Relaxed surfaces of Al2P24Be11Si11 (C2)

Miller indices refer to the conventional cell with roughly a = 7.3 Å, b = 10.3 Å, c = 21.9 Å, beta = 90.0°. A slab's termination, or an adsorbate's site, needn't be the most stable one. Unless it was free, the lattice is the bulk crystal's, which may come from another functional.

A (100) slab (6 Al, 33 Be, 72 P and 33 Si atoms), relaxed in r2SCAN:
144
Lattice="10.2651 0 0 0 21.8574 0 0 0 24.9494" pbc="T T F"
P 1.369 21.819 6.7
P 1.19 7.226 6.795
P 1.188 14.457 6.797
P 1.222 3.713 6.912
P 1.22 18.186 6.916
P 1.234 10.952 6.969
Si 2.208 1.817 7.402
Be 2.237 5.536 7.44
Si 2.118 9.007 7.442
Si 2.126 16.245 7.414
Be 2.28 19.999 7.396
Be 2.238 12.775 7.464
P 8.909 1.942 8.666
P 3.998 1.971 8.694
P 8.956 5.589 8.736
P 8.963 9.099 8.679
P 8.974 16.322 8.683
P 3.915 19.873 8.744
P 8.851 19.952 8.674
Al 10.246 21.822 8.677
Si 10.205 3.784 8.804
P 3.879 5.476 8.817
Be 10.249 7.327 8.775
P 3.932 9.172 8.793
Si 10.162 10.998 8.821
P 3.881 12.684 8.832
P 8.943 12.823 8.751
Be 10.248 14.549 8.784
P 3.929 16.38 8.787
Si 10.194 18.206 8.795
Al 5.033 21.846 9.114
Be 4.998 3.724 9.2
Si 5.005 7.327 9.246
Be 4.994 10.928 9.235
Si 5.01 14.541 9.24
Be 4.997 18.133 9.205
P 1.478 0.045 10.572
Be 2.659 1.873 10.6
Si 7.898 1.901 10.644
P 6.539 3.731 10.617
Be 7.884 5.475 10.583
P 1.32 7.358 10.59
Si 7.874 9.132 10.592
P 6.547 10.978 10.631
Be 7.869 12.728 10.59
P 1.32 14.604 10.593
Si 7.882 16.382 10.597
P 6.545 18.225 10.618
Si 2.597 19.965 10.626
Be 7.915 19.965 10.61
P 6.737 21.815 10.613
P 1.32 3.592 10.659
Si 2.542 5.468 10.721
P 6.586 7.251 10.74
Be 2.593 9.117 10.711
P 1.296 10.855 10.668
Si 2.539 12.714 10.733
P 6.584 14.504 10.746
Be 2.59 16.369 10.704
P 1.308 18.123 10.654
P 3.895 1.903 12.431
P 9.063 5.451 12.416
P 3.927 9.083 12.425
P 9.051 12.684 12.42
P 3.921 16.317 12.427
P 9.085 19.891 12.421
Al 0.091 -0.001 12.475
Al 5.317 -0.001 12.475
P 9.085 1.964 12.529
Be 0.098 3.694 12.473
Si 5.262 3.715 12.477
P 3.921 5.538 12.523
Si 0.061 7.312 12.474
Be 5.176 7.308 12.473
P 9.051 9.171 12.529
Be 0.081 10.927 12.475
Si 5.24 10.927 12.475
P 3.927 12.772 12.524
Si 0.061 14.543 12.475
Be 5.176 14.547 12.476
P 9.063 16.404 12.533
Si 5.262 18.14 12.473
Be 0.098 18.16 12.476
P 3.895 19.952 12.519
Be 2.59 5.486 14.246
P 6.584 7.351 14.203
Si 2.539 9.141 14.216
Be 2.593 12.737 14.239
P 6.586 14.604 14.209
Si 2.542 16.387 14.228
P 6.737 0.04 14.337
Si 2.597 1.89 14.324
Be 7.915 1.89 14.34
P 6.545 3.63 14.331
P 1.308 3.732 14.295
P 6.547 10.877 14.319
P 1.296 11 14.281
P 6.539 18.124 14.332
P 1.32 18.262 14.29
Be 2.659 19.982 14.349
Si 7.898 19.954 14.306
Si 7.882 5.473 14.352
P 1.32 7.251 14.357
Be 7.869 9.126 14.36
Si 7.874 12.722 14.357
P 1.32 14.496 14.359
Be 7.884 16.38 14.367
P 1.478 21.809 14.378
Be 4.997 3.722 15.745
Si 5.01 7.314 15.709
Be 4.994 10.926 15.714
Si 5.005 14.528 15.704
Be 4.998 18.131 15.75
Al 5.033 0.009 15.835
P 3.881 9.171 16.118
Si 10.162 10.856 16.128
P 3.879 16.379 16.132
Si 10.205 18.071 16.145
P 3.915 1.982 16.205
Si 10.194 3.649 16.155
P 3.929 5.475 16.163
Be 10.248 7.306 16.165
P 8.943 9.032 16.198
P 3.932 12.683 16.157
Be 10.249 14.528 16.174
P 8.956 16.266 16.214
Al 10.246 0.033 16.272
P 8.851 1.903 16.275
P 8.974 5.533 16.267
P 8.963 12.755 16.27
P 3.998 19.884 16.256
P 8.909 19.913 16.283
Si 2.126 5.61 17.535
Be 2.238 9.08 17.485
Si 2.118 12.848 17.507
Be 2.237 16.319 17.509
Si 2.208 20.037 17.548
Be 2.28 1.856 17.554
P 1.22 3.669 18.034
P 1.234 10.903 17.981
P 1.222 18.142 18.037
P 1.369 0.036 18.25
P 1.188 7.398 18.152
P 1.19 14.629 18.154

A (001) slab (2 Al, 11 Be, 24 P and 11 Si atoms), relaxed in r2SCAN with the first 24 atoms held:
48
Lattice="6.2915 0 0 -2.0828 5.9367 0 0 0 34.1078" pbc="T T F"
Si 3.15 0.003 12.431
Be -1.037 2.97 12.431
P -1.055 5.157 12.386
P 3.186 2.264 12.485
Si 0.004 0.002 14.237
P 0.04 2.263 14.19
Be 2.109 2.97 14.237
P 2.091 5.156 14.285
Be 3.151 0.002 16.044
P 3.132 2.188 15.99
Si -1.038 2.97 16.043
P -1.002 5.231 16.089
Be 0.003 0.002 17.844
Si 2.109 2.969 17.842
P 2.143 5.23 17.805
P -0.013 2.188 17.898
P -1.055 5.154 19.598
Si 3.149 0.005 19.659
P 3.185 2.265 19.69
Be -1.038 2.967 19.66
Si 6.275 0.013 21.429
P 0.05 2.266 21.424
Be 2.117 2.966 21.445
P 2.087 5.148 21.515
P 2 5.208 6.811
P -0.049 2.276 6.918
Si 5.933 0.132 7.437
Be 1.873 3.179 7.412
Be 1.118 5.934 8.746
P 3.131 2.177 8.788
Si 5.246 2.974 8.794
P -0.956 5.23 8.846
Be 0.005 0.015 10.635
Si 2.098 2.965 10.642
P 2.139 5.229 10.568
P -0.031 2.199 10.673
Be 3.15 0.055 23.239
P 3.102 2.21 23.212
Si 5.202 2.937 23.243
P -0.989 5.209 23.26
P 1.999 5.265 25.11
P -0.111 2.33 25.169
Al 2.129 2.946 25.234
Al -0.004 0.02 25.27
Si 2.811 0.248 26.661
Be 4.945 3.181 26.656
P 3.093 2.302 27.308
P -1.121 5.226 27.296

A (110) slab (4 Al, 22 Be, 48 P and 22 Si atoms), relaxed in r2SCAN with the first 48 atoms held:
96
Lattice="6.2915 0 0 -0.0047 21.8574 0 0 0 23.6278" pbc="T T F"
Al 0.043 0 9.897
Be 3.13 1.9 9.877
Si 0.016 3.737 9.915
Si 3.143 5.507 9.924
Be 6.289 7.323 9.927
Be 3.141 9.122 9.928
Si 6.288 10.929 9.928
Si 3.142 12.735 9.928
Be -0.004 14.535 9.928
Be 3.139 16.352 9.928
Si 0.013 18.12 9.915
Si 3.118 19.955 9.873
P 2.245 0.036 10.594
P 2.066 7.361 10.636
P 5.21 9.077 10.635
P 2.064 14.589 10.637
P 5.208 16.289 10.637
P 5.18 1.926 10.664
P 2.122 3.651 10.717
P 5.263 5.568 10.712
P 2.118 10.881 10.711
P 5.263 12.78 10.711
P 2.117 18.115 10.723
P 5.224 19.931 10.731
Al 2.078 -0.001 12.914
Si 5.293 1.902 12.936
Be 2.091 3.72 12.899
Be 5.247 5.505 12.898
Si 2.099 7.323 12.898
Si 5.247 9.122 12.897
Be 2.099 10.928 12.897
Be 5.245 12.734 12.898
Si 2.098 14.532 12.898
Si 5.249 16.35 12.899
Be 2.093 18.136 12.906
Be 5.288 19.956 12.926
P 4.317 21.82 13.525
P 4.159 3.742 13.599
P 1.024 5.475 13.601
P 4.168 10.975 13.604
P 1.023 12.681 13.604
P 4.162 18.205 13.599
P 1.04 19.875 13.592
P 1.096 1.981 13.665
P 4.222 7.267 13.678
P 1.077 9.175 13.679
P 4.221 14.495 13.679
P 1.078 16.38 13.681
Si 1.049 1.979 6.531
Si 1.04 9.159 6.604
Si 1.043 16.357 6.592
Si 4.208 14.573 6.937
Si 4.205 7.388 6.972
Al 4.163 0.061 7.352
Be 4.194 3.733 7.399
Be 0.997 5.571 7.42
Be 4.189 10.91 7.43
Be 1 12.789 7.433
Be 4.191 18.073 7.424
Be 0.988 19.991 7.389
P 0.132 0.043 7.489
P 3.062 2.014 7.642
P 3.113 5.532 7.636
P 3.117 12.726 7.648
P 3.089 19.878 7.592
P 6.278 3.718 7.651
P 0.018 7.391 7.711
P 3.075 9.162 7.713
P 6.287 10.943 7.66
P 0.015 14.607 7.716
P 3.075 16.342 7.712
P 6.282 18.151 7.651
Si 4.244 3.768 15.877
Si 1.111 5.449 15.884
Be 4.209 7.239 15.945
Be 1.067 9.209 15.944
Si 4.259 10.986 15.889
Si 1.112 12.682 15.888
Be 4.209 14.45 15.947
Si 4.272 18.18 15.879
Si 1.086 19.903 15.854
Al 4.215 21.776 15.941
Be 1.061 1.964 15.956
Be 1.058 16.444 15.953
P 0.012 7.379 16.183
P 3.16 9.065 16.193
P 0.011 14.605 16.191
P 3.152 16.273 16.194
P 0.197 0.034 16.362
P 3.115 1.926 16.395
P 0.014 3.696 16.737
P 3.176 5.531 16.742
P 0.033 10.925 16.75
P 3.178 12.74 16.751
P 0.023 18.157 16.778
P 3.128 19.876 16.807

A (11-1) slab (4 Al, 22 Be, 48 P and 22 Si atoms), relaxed in r2SCAN with the first 36 atoms held:
96
Lattice="6.2915 0 0 -2.0875 22.6476 0 0 0 25.1315" pbc="T T F"
P 5.18 2.052 10.504
P 1.023 13.201 10.522
Si 1.035 20.797 10.744
Si 5.247 9.581 10.772
P 2.245 0.21 10.932
P 4.168 11.555 10.969
Si 2.099 7.846 11.244
Si 4.222 19.038 11.266
P 1.077 9.837 11.513
P 3.141 20.999 11.578
Be 5.247 6.091 11.722
Be 1.056 17.335 11.742
P 4.222 7.996 12.012
P 0.034 19.244 12.047
Be 2.091 4.369 12.19
Be 4.205 15.581 12.218
P 1.024 6.246 12.408
P 3.125 17.46 12.442
Si 5.293 2.624 12.702
Si 1.059 13.844 12.69
P 4.159 4.573 12.86
P -0.018 15.819 12.888
Al 2.078 0.782 13.18
Si 4.205 12.101 13.163
P 1.096 2.891 13.386
P 3.18 14.093 13.434
Be 1.058 10.358 13.637
Be 3.205 21.599 13.69
P 4.322 0.907 13.779
P 0.035 12.261 13.931
Be 4.206 8.621 14.108
Be 0.01 19.837 14.148
P 3.127 10.499 14.331
P -1.043 21.695 14.354
Si 1.06 6.868 14.58
Si 3.167 18.111 14.609
P -0.116 3.041 7.109
P 2.103 14.38 7.132
P 3.219 1.569 7.419
Si 1.078 1.322 7.471
Si 3.139 12.573 7.54
P -0.979 12.703 7.559
Si -0.083 10.716 7.656
Al 1.95 22.156 7.849
P -2.028 21.992 7.915
P 2.08 10.711 8.145
Be 3.104 8.899 8.364
Be -1.077 20.153 8.365
P 5.208 8.936 8.564
P 1.013 20.146 8.553
Si 3.123 5.153 8.663
Si -1.072 16.409 8.677
Be 0.002 7.105 8.817
Be 2.092 18.328 8.85
P 2.094 7.192 9.048
P 4.184 18.452 9.063
Si 0.04 3.564 9.247
Si 2.113 14.787 9.308
P 5.201 5.502 9.581
P 0.998 16.732 9.619
Be 3.13 1.833 9.713
Be -1.055 13.095 9.853
P 2.11 3.711 10.132
P 4.205 14.98 10.151
Al -2.061 22.637 10.274
Be 2.092 11.342 10.367
P -0.016 8.842 14.766
P 2.079 20.087 14.792
Si 4.146 5.051 15.07
Si -0.058 16.278 15.105
P 3.183 7.097 15.307
P -1.011 18.32 15.354
Be 1.229 3.404 15.629
Be 3.298 14.65 15.664
P 0.023 5.24 15.762
P 2.119 16.484 15.777
Al 4.155 1.619 16.077
Be -0.012 12.928 16.079
P 2.096 13.042 16.269
P 0.185 1.731 16.372
P -1.011 14.796 16.366
P 3.164 3.696 16.47
Si 3.201 11.106 16.52
Si -0.984 22.33 16.52
Si 0.016 9.413 16.996
Si 2.135 20.649 17.027
Be 3.441 8.075 17.227
P -0.993 11.404 17.222
Be -0.462 6.487 17.31
Be 1.655 17.721 17.337
Be -0.756 19.325 17.263
P 1.065 22.604 17.391
P 2.118 9.637 17.812
P 4.219 20.897 17.858
P 5.233 8.016 18.39
P 1.047 19.248 18.41
